Relaxed point defects in In2SeS (R3m)

Each is one defect in a periodic cell, named by the atoms that it adds and removes. Nearby atoms may have rearranged, and its site needn't be the most stable one. Unless it was free, the lattice is the bulk crystal's, which may come from another functional.

One In vacancy (In23S12Se12, charge -1), relaxed in r2SCAN+rVV10:
47
Lattice="-7.8901 2.2777 -8.2714 -1.9725 -7.9719 -8.2714 -9.8627 1.1388 8.2714" pbc="T T T"
In -9.859 -5.691 -15.278
Se -11.555 -4.698 -13.067
Se -8.195 -4.726 -13.109
S -9.852 -3.444 -9.461
S -5.947 -3.448 -9.481
S -13.795 -3.411 -9.434
S -3.721 -6.958 -8.881
S -7.888 0.24 -8.921
In -15.752 -4.596 -8.282
In -7.889 -4.564 -8.291
In -11.824 -4.542 -8.27
In -9.89 -1.171 -8.293
In -13.8 -1.141 -8.271
In -15.745 -4.591 -5.516
In -11.836 -4.545 -5.459
In -7.879 -4.548 -5.482
In -3.945 -4.483 -5.475
In -9.912 -1.174 -5.527
In -5.851 -1.172 -5.521
In -13.803 -1.143 -5.458
In -11.877 2.264 -5.493
Se -7.885 0.318 -4.859
Se -7.881 -6.807 -4.127
Se -13.827 -3.427 -4.137
Se -9.845 -3.418 -4.142
Se -5.943 -3.41 -4.119
Se -1.956 -3.398 -4.113
Se -15.791 -0.015 -4.14
Se -11.831 -0.005 -4.148
Se -3.938 0.005 -4.124
S -11.848 -2.256 -1.171
S -7.879 -2.271 -1.152
S -3.965 -2.282 -1.166
S -13.786 1.118 -1.197
S -5.926 1.149 -1.186
S -9.846 1.139 -1.112
S -10.091 -5.824 -0.637
In -13.818 -3.367 0.021
In -9.88 -3.379 0.001
In -15.743 -0.033 -0.024
In -11.842 -0.004 0.007
In -7.861 -0.001 0.01
In -3.984 -0.017 0.01
In -9.878 -3.364 2.764
In -11.836 0.007 2.816
In -7.874 0 2.821
Se -9.852 1.147 4.126

One In vacancy (In23S12Se12, charge -3), relaxed in r2SCAN+rVV10:
47
Lattice="-7.8901 2.2777 -8.2714 -1.9725 -7.9719 -8.2714 -9.8627 1.1388 8.2714" pbc="T T T"
In -9.855 -5.711 -14.51
Se -11.744 -4.606 -12.514
Se -7.984 -4.613 -12.499
S -4.01 -6.792 -9.443
S -7.891 -0.066 -9.425
S -13.77 -3.419 -9.323
S -9.879 -3.448 -9.34
S -5.911 -3.407 -9.347
In -3.96 -4.659 -8.264
In -7.872 -4.549 -8.254
In -9.77 -1.092 -8.274
In -6.018 -1.097 -8.253
In -11.825 -4.559 -8.198
In -15.855 -4.494 -8.234
In -13.787 -1.126 -8.239
In -3.941 -4.608 -5.475
In -7.874 -4.548 -5.451
In -13.785 -1.125 -5.456
In -9.799 -1.107 -5.482
In -5.96 -1.123 -5.463
In -11.776 2.308 -5.486
In -11.829 -4.559 -5.41
In -15.819 -4.524 -5.44
In -17.751 -1.194 -5.445
Se -11.808 0.01 -4.17
Se -7.883 0.085 -4.221
Se -7.863 -6.835 -4.146
Se -13.806 -3.395 -4.135
Se -9.847 -3.398 -4.145
Se -5.902 -3.42 -4.145
Se -1.977 -3.435 -4.146
Se -15.769 -0.017 -4.135
Se -3.966 0.005 -4.143
S -9.781 -5.641 -1.134
S -3.939 -2.269 -1.076
S -7.876 -2.24 -1.056
S -5.963 1.137 -1.063
S -11.835 -2.274 -1.043
S -13.812 1.148 -1.036
S -9.897 1.128 -1.041
In -9.849 -3.505 0.032
In -3.856 0.061 -0.006
In -11.874 -0.018 0.089
In -7.9 0.009 0.078
In -11.841 -0.001 2.871
In -7.89 -0.001 2.865
Se -9.86 1.138 4.186

One In vacancy (In23S12Se12, charge -2, atomic moments summing to 0.7 μB), relaxed in r2SCAN+rVV10:
47
Lattice="-7.8901 2.2777 -8.2714 -1.9725 -7.9719 -8.2714 -9.8627 1.1388 8.2714" pbc="T T T"
In -9.876 -5.7 -15.324
Se -8.151 -4.704 -12.952
Se -11.614 -4.66 -12.877
S -5.952 -3.44 -9.479
S -9.863 -3.454 -9.44
S -13.777 -3.407 -9.426
S -3.836 -6.884 -9.085
S -7.885 0.12 -9.091
In -15.76 -4.559 -8.276
In -11.826 -4.55 -8.265
In -7.887 -4.56 -8.291
In -3.979 -4.532 -8.267
In -9.856 -1.171 -8.28
In -5.916 -1.178 -8.281
In -13.79 -1.136 -8.275
In -15.778 -4.561 -5.502
In -11.833 -4.553 -5.461
In -7.872 -4.55 -5.48
In -3.953 -4.531 -5.482
In -9.853 -1.155 -5.504
In -5.898 -1.161 -5.498
In -17.759 -1.134 -5.501
In -13.797 -1.141 -5.469
Se -7.875 0.248 -4.643
Se -9.848 -3.429 -4.152
Se -15.783 -0.011 -4.157
Se -11.825 0.001 -4.179
Se -7.886 -6.817 -4.144
Se -13.813 -3.421 -4.149
Se -5.934 -3.419 -4.128
Se -1.96 -3.408 -4.148
Se -3.94 0.006 -4.149
S -13.799 1.125 -1.155
S -5.949 1.153 -1.175
S -11.848 -2.257 -1.144
S -7.866 -2.257 -1.148
S -3.948 -2.275 -1.137
S -9.864 1.136 -1.11
S -9.98 -5.758 -0.802
In -9.858 -3.398 -0.002
In -11.854 -0.006 0.014
In -7.874 0.003 0.007
In -3.966 0.021 -0.002
In -11.843 0 2.811
In -7.875 -0.002 2.812
In -3.942 0.018 2.777
Se -9.857 1.136 4.117

One Se vacancy (In24S12Se11, charge -2), relaxed in r2SCAN+rVV10:
47
Lattice="-7.8901 2.2777 -8.2714 -1.9725 -7.9719 -8.2714 -9.8627 1.1388 8.2714" pbc="T T T"
In -9.746 -5.27 -13.655
Se -11.987 -4.49 -12.394
S -4.001 -6.806 -9.457
S -7.914 -0.063 -9.514
S -9.859 -3.455 -9.385
S -5.943 -3.465 -9.402
S -13.806 -3.388 -9.406
In -11.869 -4.549 -8.264
In -9.837 -1.137 -8.299
In -15.774 -4.631 -8.209
In -7.894 -4.576 -8.215
In -3.947 -4.584 -8.246
In -13.823 -1.141 -8.226
In -7.972 2.2 -8.2
In -11.763 -4.536 -5.479
In -9.776 -1.022 -5.499
In -5.913 -0.99 -5.549
In -7.842 -4.537 -5.426
In -3.916 -4.512 -5.444
In -15.865 -4.165 -5.397
In -17.702 -1.907 -5.351
In -13.791 -1.13 -5.425
Se -7.936 -6.847 -4.17
Se -1.853 -3.512 -4.213
Se -9.796 -3.332 -4.182
Se -5.889 -3.271 -4.201
Se -15.849 -0.122 -4.176
Se -11.788 0.041 -4.182
Se -7.835 0.217 -4.236
Se -3.974 0.191 -4.244
Se -13.656 -3.4 -4.123
S -13.801 1.063 -1.205
S -9.888 -5.79 -1.134
S -7.947 -2.318 -1.056
S -3.955 -2.28 -1.124
S -9.889 1.119 -1.072
S -5.981 1.134 -1.103
S -11.805 -2.315 -1.047
In -15.805 -0.002 -0.08
In -3.946 0.016 -0.027
In -11.883 -0.03 0.051
In -7.928 -0.047 0.064
In -9.882 -3.581 0.163
In -11.862 -0.017 2.849
In -3.967 0.028 2.762
In -7.943 -0.102 2.855
Se -9.874 1.156 4.107

One Se vacancy (In24S12Se11, charge -4), relaxed in r2SCAN+rVV10:
47
Lattice="-7.8901 2.2777 -8.2714 -1.9725 -7.9719 -8.2714 -9.8627 1.1388 8.2714" pbc="T T T"
In -9.326 -5.55 -13.671
Se -11.707 -4.596 -12.549
In -6.685 -5.294 -12.028
S -4.092 -6.737 -9.615
S -7.885 -0.008 -9.494
S -9.878 -3.44 -9.428
S -6 -3.393 -9.4
S -13.929 -3.459 -9.216
In -11.896 -4.561 -8.292
In -9.81 -1.116 -8.339
In -2.108 -7.9 -8.234
In -7.934 -4.544 -8.231
In -16.157 -4.359 -7.555
In -3.79 -4.617 -5.581
In -9.783 -1.163 -5.553
In -11.708 2.295 -5.563
In -11.819 -4.597 -5.515
In -7.832 -4.576 -5.458
In -17.457 -1.702 -5.485
In -13.793 -1.161 -5.496
In -5.856 -1.148 -5.496
Se -1.791 -3.577 -4.288
Se -13.788 -3.457 -4.328
Se -5.793 -3.498 -4.251
Se -11.757 0.016 -4.279
Se -7.833 -6.878 -4.246
Se -9.826 -3.448 -4.208
Se -7.865 -0.058 -4.232
Se -3.883 -0.083 -4.247
Se -15.691 0.006 -4.144
S -7.801 -2.275 -1.273
S -11.998 -2.132 -1.335
S -10.02 -5.543 -1.099
S -3.934 -2.288 -1.145
S -9.898 1.12 -1.145
S -5.991 1.148 -1.101
S -13.853 1.299 -0.993
In -13.801 -3.391 -0.119
In -3.915 0.023 -0.079
In -5.942 -3.425 -0.004
In -9.959 -3.207 0.025
In -7.965 -0.107 -0.02
In -11.937 0.021 -0.023
In -15.783 0.068 -0.016
In -11.785 -0.115 2.762
In -7.872 -0.09 2.762
Se -9.822 1.092 4.058

One Se vacancy (In24S12Se11, charge -3, atomic moments summing to 0.6 μB), relaxed in r2SCAN+rVV10:
47
Lattice="-7.8901 2.2777 -8.2714 -1.9725 -7.9719 -8.2714 -9.8627 1.1388 8.2714" pbc="T T T"
In -9.414 -5.424 -13.739
Se -11.749 -4.58 -12.54
In -6.579 -5.276 -11.992
S -4.055 -6.754 -9.553
S -7.887 -0.014 -9.488
S -9.866 -3.431 -9.402
S -5.978 -3.404 -9.394
S -13.902 -3.454 -9.285
In -11.891 -4.551 -8.289
In -9.822 -1.11 -8.309
In -7.92 -4.547 -8.216
In -16.036 -4.398 -7.674
In -11.809 -4.595 -5.505
In -3.869 -4.576 -5.53
In -17.682 -1.685 -5.535
In -13.788 -1.191 -5.524
In -9.778 -1.107 -5.513
In -5.866 -1.126 -5.497
In -11.745 2.279 -5.544
In -7.848 -4.597 -5.44
Se -1.836 -3.548 -4.27
Se -3.887 -0.047 -4.264
Se -7.828 0.089 -4.259
Se -7.86 -6.907 -4.219
Se -5.856 -3.454 -4.206
Se -13.725 -3.428 -4.25
Se -9.817 -3.412 -4.209
Se -15.805 -0.122 -4.246
Se -11.797 0.01 -4.248
S -9.944 -5.632 -1.244
S -7.863 -2.274 -1.227
S -3.933 -2.282 -1.161
S -11.915 -2.198 -1.235
S -9.887 1.133 -1.146
S -5.976 1.15 -1.099
S -13.828 1.256 -1.005
In -13.807 -3.397 -0.064
In -9.917 -3.393 -0.057
In -3.923 0.01 -0.06
In -11.88 -6.772 -0.034
In -5.926 -3.43 -0.035
In -7.955 -0.066 -0.008
In -11.896 0.018 -0.006
In -15.781 0.058 -0.015
In -11.779 -0.073 2.774
In -7.89 -0.112 2.782
Se -9.818 1.097 4.084

One S vacancy (In24S11Se12, charge -4), relaxed in r2SCAN+rVV10:
47
Lattice="-7.8901 2.2777 -8.2714 -1.9725 -7.9719 -8.2714 -9.8627 1.1388 8.2714" pbc="T T T"
In -9.962 -5.846 -13.973
Se -7.897 -4.702 -12.626
Se -11.796 -4.547 -12.364
S -4.062 -6.791 -9.352
S -7.881 -0.031 -9.411
S -13.752 -3.356 -9.296
S -5.962 -3.339 -9.299
S -9.878 -3.363 -9.24
In -16.139 -4.253 -8.348
In -7.892 -4.488 -8.189
In -13.789 -1.12 -8.156
In -9.79 -1.013 -8.179
In -5.923 -1.037 -8.196
In -11.881 -4.488 -8.128
In -15.615 -4.703 -5.535
In -3.911 -4.596 -5.474
In -7.867 -4.57 -5.407
In -13.789 -1.177 -5.372
In -5.908 -1.11 -5.376
In -9.799 -1.042 -5.409
In -11.793 2.318 -5.393
In -11.896 -4.534 -5.339
Se -1.782 -3.58 -4.367
Se -15.973 -0.153 -4.382
Se -7.921 -6.84 -4.065
Se -9.833 -3.374 -4.121
Se -5.88 -3.444 -4.125
Se -11.82 0.037 -4.089
Se -13.79 -3.392 -3.962
Se -3.93 -0.118 -3.981
Se -7.862 -0.035 -4.005
S -11.983 -2.122 -1.105
S -13.844 1.226 -1.052
In -9.873 -4.068 -1.028
S -7.769 -2.158 -0.97
S -3.914 -2.239 -1.012
S -9.902 1.205 -0.976
S -5.962 1.235 -1.037
In -11.444 -6.575 -0.317
In -13.803 -3.392 0.007
In -11.929 0.059 0.102
In -7.899 0.06 0.106
In -3.962 0.062 0.081
In -9.871 -3.79 2.126
In -11.857 -0.052 2.886
In -7.915 -0.039 2.877
Se -9.865 1.136 4.215

One S vacancy (In24S11Se12, charge -3, atomic moments summing to 0.6 μB), relaxed in r2SCAN+rVV10:
47
Lattice="-7.8901 2.2777 -8.2714 -1.9725 -7.9719 -8.2714 -9.8627 1.1388 8.2714" pbc="T T T"
In -9.92 -5.764 -13.994
Se -7.899 -4.663 -12.566
Se -11.788 -4.554 -12.393
S -4.131 -6.765 -9.392
S -7.919 0.012 -9.361
S -13.662 -3.365 -9.346
S -9.847 -3.39 -9.292
S -5.951 -3.332 -9.319
In -15.993 -4.216 -8.419
In -11.819 -4.532 -8.154
In -7.877 -4.513 -8.2
In -13.788 -1.121 -8.212
In -9.816 -1.086 -8.168
In -15.689 -4.649 -5.578
In -3.931 -4.587 -5.479
In -7.879 -4.568 -5.407
In -11.861 -4.543 -5.361
In -13.798 -1.166 -5.422
In -9.827 -1.131 -5.374
In -5.911 -1.114 -5.413
In -11.794 2.294 -5.392
Se -1.864 -3.52 -4.283
Se -15.895 -0.109 -4.27
Se -7.916 -6.851 -4.091
Se -13.815 -3.408 -4.057
Se -9.84 -3.441 -4.053
Se -5.89 -3.427 -4.134
Se -3.934 -0.061 -4.059
Se -11.837 0.006 -4.095
Se -7.876 0.01 -4.094
S -11.887 -2.213 -1.084
S -13.844 1.245 -1.073
S -7.824 -2.23 -1.046
S -3.902 -2.247 -1.031
S -9.892 1.171 -1.023
S -5.973 1.188 -1.031
In -9.829 -4.05 -0.519
In -11.587 -6.519 -0.363
In -13.81 -3.382 0
In -11.914 0.033 0.05
In -7.922 -0.009 0.075
In -3.973 0.037 0.089
In -15.792 0.113 0.054
In -9.865 -3.636 2.408
In -11.857 -0.032 2.843
In -7.917 -0.041 2.858
Se -9.873 1.127 4.191

One interstitial In atom (In25S12Se12, charge +3), relaxed in r2SCAN+rVV10:
49
Lattice="-7.8901 2.2777 -8.2714 -1.9725 -7.9719 -8.2714 -9.8627 1.1388 8.2714" pbc="T T T"
In -9.796 -5.637 -16.27
In -9.832 -5.677 -13.514
Se -11.805 -4.47 -12.296
Se -7.814 -4.523 -12.334
S -13.82 -3.41 -9.425
S -5.937 -3.424 -9.434
S -9.849 -3.34 -9.37
S -3.956 -6.98 -9.256
S -8.038 0.075 -9.233
In -15.797 -4.55 -8.302
In -7.905 -4.565 -8.259
In -11.826 -4.54 -8.311
In -13.869 -1.178 -8.26
In -9.868 -1.238 -7.974
In -7.935 -4.579 -5.468
In -4.032 -4.615 -5.523
In -15.76 -4.459 -5.504
In -11.837 -4.466 -5.507
In -17.658 -1.184 -5.502
In -6.009 -1.194 -5.507
In -13.758 -1.117 -5.434
In -9.824 -1.173 -5.21
In -11.837 2.32 -5.218
Se -1.978 -3.308 -4.4
Se -3.839 -0.073 -4.406
Se -5.929 -3.43 -4.186
Se -15.771 -0.003 -4.151
Se -7.975 -6.801 -4.07
Se -9.876 -3.512 -4.061
Se -13.797 -3.415 -4.148
Se -11.842 -0.008 -4.033
Se -7.798 -0.018 -4.023
In -1.984 -1.17 -2.613
S -11.826 -2.389 -1.279
S -13.895 1.199 -1.268
S -9.752 1.201 -1.259
S -9.936 -5.738 -1.105
S -7.889 -2.289 -1.145
S -5.85 1.118 -1.1
S -3.818 -2.198 -0.951
In -11.816 0.002 -0.474
In -13.799 -3.367 -0.06
In -15.727 -0.025 -0.057
In -9.868 -3.439 -0.031
In -7.87 0 -0.032
In -4.019 0.06 0.286
In -11.825 -0.012 2.273
In -7.815 -0.054 2.767
Se -9.992 1.063 3.895

One interstitial In atom (In25S12Se12, charge -1), loosely relaxed in r2SCAN+rVV10:
49
Lattice="-7.8901 2.2777 -8.2714 -1.9725 -7.9719 -8.2714 -9.8627 1.1388 8.2714" pbc="T T T"
In -9.904 -5.796 -13.686
Se -11.85 -4.58 -12.4
Se -7.901 -4.649 -12.408
S -9.861 -3.486 -9.414
S -5.985 -3.419 -9.396
S -13.824 -3.403 -9.35
S -3.943 -6.977 -9.245
In -15.76 -4.614 -8.265
In -3.996 -4.576 -8.318
In -11.81 -4.494 -8.259
In -9.569 -1.128 -8.252
In -6.064 -1.085 -8.339
In -7.929 -4.577 -8.229
In -19.503 -4.494 -8.173
In -13.946 -1.191 -8.103
In -6.091 -1.179 -5.558
In -4.08 -4.652 -5.549
In -15.794 -4.633 -5.482
In -11.832 -4.448 -5.49
In -10.155 -1.337 -5.492
In -17.743 -1.238 -5.457
In -7.997 -4.602 -5.427
In -13.887 -1.197 -5.329
In -11.905 2.199 -5.3
Se -2.058 -3.487 -4.315
Se -3.988 -0.153 -4.287
Se -5.977 -3.443 -4.202
Se -8.046 -0.117 -4.194
Se -7.963 -6.856 -4.059
Se -13.86 -3.519 -4.09
Se -15.88 -0.034 -4.078
Se -9.902 -3.545 -3.981
Se -11.954 -0.048 -3.969
In -1.653 -1.511 -2.292
S -16.737 1.823 -1.576
S -11.843 -2.38 -1.175
S -7.889 -2.215 -1.104
S -13.72 1.084 -1.083
S -5.835 1.109 -1.071
S -9.75 1.165 -1.111
S -9.721 -5.501 -1.027
S -4.091 -2.372 -0.854
In -11.741 -0.059 -0.185
In -9.828 -3.292 0.069
In -7.82 0.015 0.051
In -3.992 -0.093 0.198
In -11.91 -0.089 2.542
In -7.887 -0.057 2.837
Se -9.988 1.123 3.901

One interstitial In atom (In25S12Se12, charge -3), loosely relaxed in r2SCAN+rVV10:
49
Lattice="-7.8901 2.2777 -8.2714 -1.9725 -7.9719 -8.2714 -9.8627 1.1388 8.2714" pbc="T T T"
In -9.57 -5.349 -13.844
Se -11.587 -4.486 -12.165
Se -7.595 -4.49 -12.22
S -7.911 -0.249 -9.552
S -13.811 -3.445 -9.411
S -9.864 -3.447 -9.425
S -5.91 -3.356 -9.273
S -4.973 -6.668 -8.998
In -11.844 -4.605 -8.397
In -7.887 -4.657 -8.324
In -9.902 -1.154 -8.293
In -15.749 -4.59 -8.215
In -6.043 -1.082 -8.199
In -4.118 -4.583 -7.985
In -9.483 1.834 -7.583
In -11.683 -4.605 -5.627
In -7.771 -4.677 -5.506
In -13.724 -1.248 -5.458
In -9.768 -1.147 -5.522
In -15.683 -4.566 -5.426
In -17.611 -1.143 -5.375
In -5.896 -1.103 -5.43
In -11.496 2.242 -5.306
In -3.897 -4.552 -5.235
Se -7.858 0.138 -4.269
Se -13.612 -3.579 -4.165
Se -9.766 -3.494 -4.249
Se -3.839 -0.038 -4.152
Se -7.727 -6.857 -4.07
Se -5.952 -3.367 -4.092
Se -1.852 -3.361 -4.107
Se -11.765 -0.159 -4.12
Se -15.619 -0.019 -4.109
In -12.028 -6.411 -1.788
S -10.249 1.178 -1.351
S -9.513 -5.575 -1.224
S -6.431 1.175 -1.247
S -7.994 -2.307 -1.12
S -13.921 1.125 -1.092
S -11.943 -2.472 -0.96
S -4.083 -2.267 -0.996
In -6.048 -3.462 0.034
In -11.978 -0.089 -0.032
In -8.373 0.021 -0.032
In -9.865 -3.516 0.112
In -4.925 -0.177 0.412
In -7.204 -0.31 2.478
In -11.756 -0.032 2.736
Se -9.549 0.99 3.748

One interstitial Se atom (In24S12Se13, charge +2), relaxed in r2SCAN+rVV10:
49
Lattice="-7.8901 2.2777 -8.2714 -1.9725 -7.9719 -8.2714 -9.8627 1.1388 8.2714" pbc="T T T"
In -9.843 -5.69 -13.863
Se -11.807 -4.498 -12.585
Se -7.983 -4.596 -12.421
S -6.237 -3.636 -9.933
S -7.965 0.012 -9.394
S -3.967 -6.935 -9.339
S -9.855 -3.475 -9.338
S -13.782 -3.432 -9.266
In -11.813 -4.62 -8.203
In -7.873 -4.58 -8.167
In -15.779 -4.53 -8.191
In -9.887 -1.212 -8.22
In -13.775 -1.138 -8.202
Se -4.723 -2.617 -6.973
In -9.854 -1.158 -5.456
In -15.858 -4.584 -5.409
In -11.7 -4.605 -5.427
In -7.819 -4.523 -5.358
In -17.812 -1.177 -5.406
In -13.673 -1.047 -5.426
In -11.875 2.284 -5.448
In -4.04 -4.292 -5.004
In -5.756 -1.293 -4.925
Se -13.762 -3.412 -4.214
Se -15.757 0.024 -4.181
Se -7.858 0.031 -4.235
Se -7.856 -6.819 -4.074
Se -9.826 -3.386 -4.09
Se -11.744 0.048 -4.071
Se -1.869 -3.344 -3.988
Se -3.814 0.092 -3.94
Se -6.093 -3.516 -3.621
In -13.798 -3.375 -1.41
In -15.706 -0.076 -1.308
S -11.673 -2.167 -1.159
S -13.626 1.238 -1.189
S -9.79 -5.653 -1.141
S -3.937 -2.294 -1.089
S -9.898 1.114 -1.067
S -5.973 1.128 -1.072
S -7.882 -2.263 -0.98
In -11.734 -6.807 -0.045
In -9.841 -3.438 0.088
In -7.943 0.033 0.084
In -4.038 -0.03 0.063
In -11.896 -0.019 0.206
In -7.871 0.122 2.863
In -11.729 0.084 2.962
Se -9.773 1.193 4.3

One interstitial Se atom (In24S12Se13, charge +4), relaxed in r2SCAN+rVV10:
49
Lattice="-7.8901 2.2777 -8.2714 -1.9725 -7.9719 -8.2714 -9.8627 1.1388 8.2714" pbc="T T T"
In -9.841 -5.639 -13.761
Se -11.86 -4.503 -12.518
Se -7.94 -4.533 -12.374
S -6.088 -3.579 -9.69
S -3.847 -7.078 -9.374
S -9.797 -3.456 -9.398
S -13.789 -3.445 -9.331
S -7.73 -0.074 -9.211
In -11.789 -4.535 -8.28
In -9.8 -1.215 -8.264
In -19.542 -4.566 -8.209
In -15.731 -4.588 -8.226
In -7.889 -4.613 -8.179
Se -4.273 -2.037 -6.556
In -11.712 -4.592 -5.53
In -9.761 -1.264 -5.517
In -17.751 -1.161 -5.462
In -13.925 -1.05 -5.524
In -15.936 -4.613 -5.437
In -7.92 -4.544 -5.377
In -4.075 -4.295 -4.861
In -5.871 -1.17 -4.597
Se -13.784 -3.423 -4.323
Se -11.804 -0.017 -4.313
Se -7.943 -6.84 -4.12
Se -9.914 -3.419 -4.059
Se -15.814 -0.01 -4.101
Se -8.023 0.087 -4.107
Se -1.85 -3.475 -3.886
Se -6.19 -3.539 -3.629
Se -4 0.32 -3.608
In -13.749 -3.561 -1.657
In -11.722 0.019 -1.652
S -13.819 1.326 -1.464
S -9.648 1.244 -1.256
S -9.774 -5.692 -1.137
S -7.895 -2.268 -1.118
S -3.891 -2.317 -1.074
S -5.941 1.1 -1.036
S -11.944 -2.22 -0.605
In -15.504 -0.201 -0.505
In -9.774 -3.468 0.033
In -5.903 -3.419 -0.026
In -3.959 -0.037 0.035
In -7.907 -0.046 0.069
In -7.912 -0.033 2.824
In -4.014 0.121 2.779
In -12.073 0.038 3.505
Se -9.858 1.164 4.119

One interstitial Se atom (In24S12Se13, charge -2), loosely relaxed in r2SCAN+rVV10:
49
Lattice="-7.8901 2.2777 -8.2714 -1.9725 -7.9719 -8.2714 -9.8627 1.1388 8.2714" pbc="T T T"
In -9.902 -5.726 -13.848
Se -11.92 -4.6 -12.583
Se -7.932 -4.533 -12.526
S -9.882 -3.494 -9.615
S -7.695 0 -9.627
S -5.883 -3.452 -9.475
S -13.854 -3.412 -9.51
S -3.978 -6.902 -9.398
In -7.936 -4.696 -8.507
In -11.821 -4.499 -8.432
In -7.926 2.119 -8.352
In -3.966 -4.618 -8.323
In -15.802 -4.487 -8.336
In -8.796 -1.756 -7.875
S -10.578 -0.22 -7.141
In -7.991 -4.476 -5.753
In -15.801 -4.481 -5.572
In -11.892 -4.499 -5.641
In -13.819 -1.062 -5.64
In -5.957 -1.128 -5.626
In -3.986 -4.559 -5.545
In -10.021 -0.931 -4.886
Se -6.036 -3.425 -4.361
Se -13.819 -3.344 -4.285
Se -15.841 0.036 -4.303
Se -3.958 0.078 -4.285
Se -8.012 -6.694 -4.213
Se -9.933 -3.441 -4.236
Se -2.045 -3.396 -4.196
Se -7.77 0.063 -4.098
Se -12.181 0.171 -3.957
Se -4.301 -2.135 -1.755
S -5.979 1.059 -1.345
S -9.927 -5.689 -1.163
S -11.902 -2.279 -1.196
S -8.049 -2.307 -1.163
S -9.881 1.126 -1.191
S -13.703 1.215 -1.177
In -5.872 -3.351 -0.176
In -4.026 -0.17 -0.116
In -15.665 0.021 -0.126
In -7.885 -0.014 -0.095
In -9.964 -3.434 -0.028
In -11.818 -0.009 -0.042
In -9.95 -3.384 2.739
In -11.88 0.008 2.733
In -4.141 0.038 2.683
In -7.911 0.07 2.704
Se -9.915 1.203 3.982

One interstitial Se atom (In24S12Se13, charge -4), loosely relaxed in r2SCAN+rVV10:
49
Lattice="-7.8901 2.2777 -8.2714 -1.9725 -7.9719 -8.2714 -9.8627 1.1388 8.2714" pbc="T T T"
In -9.786 -5.707 -13.803
Se -7.772 -4.552 -12.604
Se -11.657 -4.528 -12.399
S -13.735 -3.473 -9.532
S -3.768 -6.742 -9.436
S -5.914 -3.463 -9.382
S -7.708 -0.071 -9.35
S -9.851 -3.4 -9.282
In -15.695 -4.58 -8.384
In -9.876 -1.054 -8.278
In -7.885 -4.576 -8.237
In -3.925 -4.561 -8.24
In -11.881 -4.51 -8.2
In -14.804 -1.541 -7.931
In -17.45 -1.177 -5.712
In -15.62 -4.523 -5.607
In -7.809 -4.591 -5.472
In -3.784 -4.574 -5.463
In -13.147 -1.439 -5.541
In -5.766 -1.198 -5.524
In -9.845 -1.089 -5.501
In -11.885 -4.583 -5.415
Se -7.803 -6.887 -4.259
Se -1.724 -3.462 -4.308
Se -15.511 -0.171 -4.285
Se -7.732 -0.034 -4.259
Se -3.838 -0.005 -4.27
Se -5.813 -3.451 -4.173
Se -9.821 -3.425 -4.243
Se -11.551 0.188 -4.009
Se -13.838 -3.661 -3.933
Se -3.366 -2.063 -1.705
S -8.235 -2.179 -1.451
S -9.843 -5.746 -1.179
S -12.009 -2.161 -1.239
S -13.722 1.076 -1.21
S -9.786 1.23 -1.154
S -5.899 1.236 -1.208
In -10.028 -3.373 -0.181
In -3.898 -0.059 -0.169
In -7.79 -0.124 -0.058
In -15.627 -0.05 -0.012
In -11.703 0.058 -0.046
In -17.716 3.366 -0.034
S -5.688 -1.611 0.95
In -7.799 -0.155 2.717
In -3.782 0.023 2.652
In -11.672 -0.001 2.761
Se -9.74 1.065 4.148

One interstitial Se atom (In24S12Se13, charge +1, atomic moments summing to 0.6 μB), relaxed in r2SCAN+rVV10:
49
Lattice="-7.8901 2.2777 -8.2714 -1.9725 -7.9719 -8.2714 -9.8627 1.1388 8.2714" pbc="T T T"
In -9.89 -5.748 -13.743
Se -7.947 -4.589 -12.458
Se -11.792 -4.577 -12.408
S -6.173 -3.593 -9.935
S -7.977 0.062 -9.491
S -3.928 -6.971 -9.316
S -13.766 -3.426 -9.28
S -9.813 -3.444 -9.34
In -19.634 -4.574 -8.215
In -15.757 -4.563 -8.23
In -11.779 -4.591 -8.22
In -7.807 -4.559 -8.197
In -9.826 -1.173 -8.227
In -13.78 -1.14 -8.214
Se -5.095 -2.116 -6.964
In -4.037 -4.524 -5.505
In -15.842 -4.619 -5.435
In -11.679 -4.622 -5.448
In -7.756 -4.51 -5.389
In -9.818 -1.172 -5.447
In -17.81 -1.133 -5.401
In -13.74 -1.064 -5.437
In -11.811 2.266 -5.366
In -5.799 -1.237 -4.667
Se -13.743 -3.438 -4.236
Se -7.875 -6.817 -4.122
Se -9.793 -3.42 -4.112
Se -2.03 -3.403 -4.148
Se -15.77 0.015 -4.148
Se -11.773 -0.032 -4.095
Se -7.94 0.02 -4.04
Se -3.774 0.136 -3.862
Se -5.902 -3.64 -3.741
In -13.79 -3.419 -1.414
S -13.592 1.303 -1.352
S -9.83 -5.667 -1.08
S -11.714 -2.153 -1.104
S -9.875 1.126 -1.057
S -7.875 -2.285 -1.038
S -3.923 -2.276 -1.042
In -15.697 -0.015 -0.99
S -5.928 1.111 -1.047
In -9.837 -3.42 0.098
In -7.92 0.004 0.063
In -3.996 -0.016 0.136
In -11.94 0.076 0.152
In -7.868 0.057 2.836
In -11.816 0.06 2.921
Se -9.799 1.148 4.224
